Relaxed structures: Fm-3m RbI(100) on I4/mmm Sr4As2O(001)

4 cells of RbI(100) on 5 of Sr4As2O(001), with [01-1] along [2-10]; the film is strained by +4.6% and +4.6% in the plane and −0.9% along its normal. The learned potential PET-MAD placed the film on the substrate, for up to three pairs of terminations. DFT then relaxed up to 6 Å on each side of the interface, with the rest of the substrate held and the rest of the film rigid, and the same atoms of each slab alone.

The interface (30 As, 20 I, 15 O, 20 Rb and 60 Sr atoms), relaxed in r2SCAN+rVV10:
145
Lattice="4.8388 9.6777 0 -9.6777 4.8388 0 0 0 53.76" pbc="T T F"
Sr 0.001 0.007 7.014
Sr -4.838 4.846 7.014
Sr 0.001 4.846 7.014
Sr -4.838 9.684 7.014
Sr 0.001 9.684 7.014
As -2.423 2.415 7.547
As -7.262 7.254 7.547
As -2.423 7.254 7.547
As 2.415 7.254 7.547
As -2.423 12.093 7.547
O -4.839 4.838 9.618
O 0 4.838 9.618
O -4.839 9.676 9.618
O 0 9.676 9.618
O 4.839 9.676 9.618
Sr -4.842 2.42 9.747
Sr -0.003 2.42 9.747
Sr -7.26 4.838 9.744
Sr -2.421 4.838 9.744
Sr 2.418 4.838 9.744
Sr -4.842 7.259 9.747
Sr -0.003 7.259 9.747
Sr -2.421 9.677 9.744
Sr 2.418 9.677 9.744
Sr -4.841 12.098 9.747
As -2.419 2.419 12.003
As -7.258 7.258 12.003
As -2.419 7.258 12.003
As 2.419 7.258 12.003
As -2.419 12.097 12.003
Sr 0 0 12.613
Sr -4.839 4.839 12.613
Sr 0 4.839 12.613
Sr -4.839 9.678 12.613
Sr 0 9.678 12.613
Sr -2.419 2.419 15.115
Sr -7.258 7.258 15.115
Sr -2.419 7.258 15.115
Sr 2.419 7.258 15.115
Sr -2.419 12.097 15.115
As 0 0 15.724
As -4.839 4.839 15.724
As 0 4.839 15.724
As -4.839 9.678 15.724
As 0 9.678 15.724
Sr -4.839 2.419 17.939
O -2.419 2.419 17.939
Sr 0 2.419 17.939
Sr -7.258 4.839 17.939
Sr -2.419 4.839 17.939
Sr 2.419 4.839 17.939
O -7.258 7.258 17.939
Sr -4.839 7.258 17.939
O -2.419 7.258 17.939
Sr 0 7.258 17.939
O 2.419 7.258 17.939
Sr -2.419 9.678 17.939
Sr 2.419 9.678 17.939
Sr -4.839 12.097 17.939
O -2.419 12.097 17.939
As 0 0 20.154
As -4.839 4.839 20.154
As 0 4.839 20.154
As -4.839 9.678 20.154
As 0 9.678 20.154
Sr -2.419 2.419 20.764
Sr -7.258 7.258 20.764
Sr -2.419 7.258 20.764
Sr 2.419 7.258 20.764
Sr -2.419 12.097 20.764
Sr 0 0 23.266
Sr -4.839 4.839 23.266
Sr 0 4.839 23.266
Sr -4.839 9.678 23.266
Sr 0 9.678 23.266
As -2.419 2.419 23.875
As -7.258 7.258 23.875
As -2.419 7.258 23.875
As 2.419 7.258 23.875
As -2.419 12.097 23.875
Sr 0.009 12.078 26.039
Sr -7.261 4.829 26.051
O -4.835 4.821 26.148
Sr -2.405 4.844 26.056
Sr -4.846 7.257 26.066
Sr -0.003 7.298 26.14
Sr 0.014 2.428 26.244
Sr 2.39 4.842 26.151
O -4.868 9.662 26.247
Sr -2.426 9.671 26.241
Sr 2.46 9.686 26.17
Sr -4.837 12.068 26.18
O -0.01 4.874 26.259
O 0.026 9.695 26.268
O -4.814 14.496 26.252
As -2.391 2.495 28.327
As -7.234 7.163 28.329
As -2.518 7.25 28.3
As 2.407 7.275 28.398
As -2.345 12.082 28.352
Sr -4.819 4.764 28.661
Sr -9.447 4.73 28.9
Sr -0.188 5.074 28.898
Sr -5.024 9.458 28.894
Sr 0.154 9.869 28.896
Rb 2.334 7.563 32.026
Rb -2.579 10.535 32.018
Rb -0.511 2.614 32.084
I -1.073 6.107 32.155
I -5.866 9.1 32.195
I 0.889 11.005 32.169
I -3.834 13.942 32.212
Rb -4.888 5.651 32.314
I -0.128 2.781 35.743
I -2.542 10.076 35.724
I -4.941 5.233 35.792
Rb -1.253 6.442 35.761
I 2.331 7.649 35.76
Rb -6.18 8.906 35.795
Rb 1.075 11.223 35.783
Rb -3.768 13.693 35.812
Rb -0.108 2.799 39.4
Rb -4.946 5.218 39.4
I -1.317 6.428 39.4
Rb 2.312 7.637 39.4
I -6.156 8.847 39.4
Rb -2.527 10.057 39.4
I 1.102 11.267 39.4
I -3.737 13.686 39.4
I -0.115 2.799 43.036
I -4.954 5.218 43.036
Rb -1.306 6.437 43.041
I 2.304 7.638 43.036
Rb -6.145 8.856 43.041
I -2.534 10.057 43.036
Rb 1.113 11.275 43.041
Rb -3.725 13.695 43.041
Rb -0.106 2.801 46.645
Rb -4.945 5.22 46.645
Rb 2.314 7.64 46.645
Rb -2.525 10.059 46.645
I -1.318 6.429 46.689
I -6.156 8.848 46.689
I 1.102 11.268 46.689
I -3.737 13.687 46.689

The strained slab of Fm-3m RbI(100) alone (20 I and 20 Rb atoms), relaxed in r2SCAN+rVV10:
40
Lattice="4.8388 9.6777 0 -9.6777 4.8388 0 0 0 28" pbc="T T F"
I -1.284 6.422 6.709
I -6.131 8.832 6.701
I 1.129 11.263 6.694
I -3.713 13.677 6.695
Rb -0.071 2.79 6.755
Rb -4.913 5.198 6.754
Rb 2.34 7.629 6.756
Rb -2.494 10.042 6.754
I -0.101 2.781 10.37
I -4.934 5.205 10.368
Rb -1.307 6.405 10.357
I 2.329 7.63 10.37
Rb -6.133 8.825 10.361
I -2.518 10.046 10.369
Rb 1.119 11.239 10.361
Rb -3.717 13.675 10.361
Rb -0.098 2.776 14.017
Rb -4.937 5.195 14.017
I -1.308 6.405 14.017
Rb 2.321 7.614 14.017
I -6.147 8.824 14.017
Rb -2.518 10.034 14.017
I 1.111 11.244 14.017
I -3.727 13.663 14.017
I -0.106 2.776 17.653
I -4.945 5.195 17.653
Rb -1.297 6.414 17.658
I 2.313 7.615 17.653
Rb -6.136 8.833 17.658
I -2.525 10.034 17.653
Rb 1.123 11.253 17.658
Rb -3.716 13.672 17.658
Rb -0.097 2.778 21.262
Rb -4.936 5.197 21.262
I -1.308 6.406 21.306
Rb 2.323 7.617 21.262
I -6.147 8.826 21.306
Rb -2.516 10.036 21.262
I 1.111 11.245 21.306
I -3.728 13.664 21.306
